Relaxed structures from a DFT study of the aqueous cleavage of the Ge-Si bond of Ge(SiH3)2F-SiH3 (a cluster model of SiGe) by water; 3 further explicit waters

They can include metastable forms and fragments. Learned potentials proposed many of the starting structures.

The reactants' complex (1 F, 1 Ge, 17 H, 4 O and 3 Si atoms, singlet), relaxed in B3LYP-D4 in a continuum of water:
26
pbc="F F F"
F -2.754 1.94 1.837
Ge -1.24 1.031 1.244
Si 0.49 2.634 1.674
Si -1.807 0.679 -1.066
Si -1.281 -0.925 2.635
O 1.001 -0.315 0.462
O 2.131 0.58 -1.813
O 0.369 -2.716 -0.747
O 1.09 -1.578 -3.147
H -0.099 3.865 2.264
H 1.178 2.988 0.407
H 1.484 2.073 2.625
H -1.885 -0.772 -1.365
H -0.795 1.305 -1.952
H -3.131 1.3 -1.329
H -2.358 -0.792 3.65
H -1.543 -2.131 1.809
H 0.021 -1.087 3.33
H 1.684 -0.417 1.142
H 1.75 -2.14 -3.58
H 1.66 1.373 -2.112
H 1.467 0.073 -0.329
H 0.556 -1.898 -0.226
H 0.811 -2.079 -2.341
H -0.59 -2.837 -0.682
H 1.792 -0.152 -2.389

The products' complex (1 F, 1 Ge, 17 H, 4 O and 3 Si atoms, singlet), relaxed in B3LYP-D4 in a continuum of water:
26
pbc="F F F"
F -2.804 -2.332 0.128
Ge -1.398 -1.19 0.304
Si -1.12 -0.966 2.684
Si 0.223 -2.029 -1.274
Si 2.79 -0.14 1.362
O -0.523 2.533 0.427
O -2.114 0.372 -0.262
O -1.461 0.75 -2.864
O 0.768 2.081 -1.972
H -0.192 0.161 2.947
H -0.564 -2.229 3.224
H -2.451 -0.688 3.276
H 0.863 -3.234 -0.693
H -0.481 -2.374 -2.531
H 1.238 -0.976 -1.514
H 3.915 -0.379 0.425
H 1.92 -1.343 1.397
H 3.316 0.12 2.724
H 0.402 2.278 -1.075
H -1.141 1.777 0.28
H -1.991 0.5 -1.24
H 0.032 2.254 1.171
H -0.639 1.261 -2.653
H -2.026 1.365 -3.355
H 1.993 1.021 0.903
H 1.446 1.405 -1.819

An intermediate (1 F, 1 Ge, 17 H, 4 O and 3 Si atoms, singlet), relaxed in B3LYP-D4 in a continuum of water:
26
pbc="F F F"
F 1.176 -2.551 -0.123
Ge 0.554 -0.749 -0.297
Si 2.26 0.348 0.976
Si 0.706 -0.642 -2.688
Si -1.606 -1.058 0.69
O -0.228 1.633 -0.487
O -1.09 2.736 1.89
O 1.298 -3.329 2.482
O -2.298 1.644 -2.296
H 1.649 1.115 2.091
H 3.02 1.282 0.108
H 3.196 -0.66 1.538
H 1.01 0.739 -3.137
H 1.793 -1.551 -3.134
H -0.57 -1.083 -3.306
H -1.718 -0.264 1.94
H -2.659 -0.611 -0.258
H -1.82 -2.494 1.007
H 1.279 -3.072 1.535
H -0.551 2.037 0.353
H -1.369 2.009 2.469
H -0.342 3.142 2.356
H -0.976 1.701 -1.126
H 2.007 -2.791 2.863
H -2.719 0.772 -2.226
H -2.002 1.697 -3.219
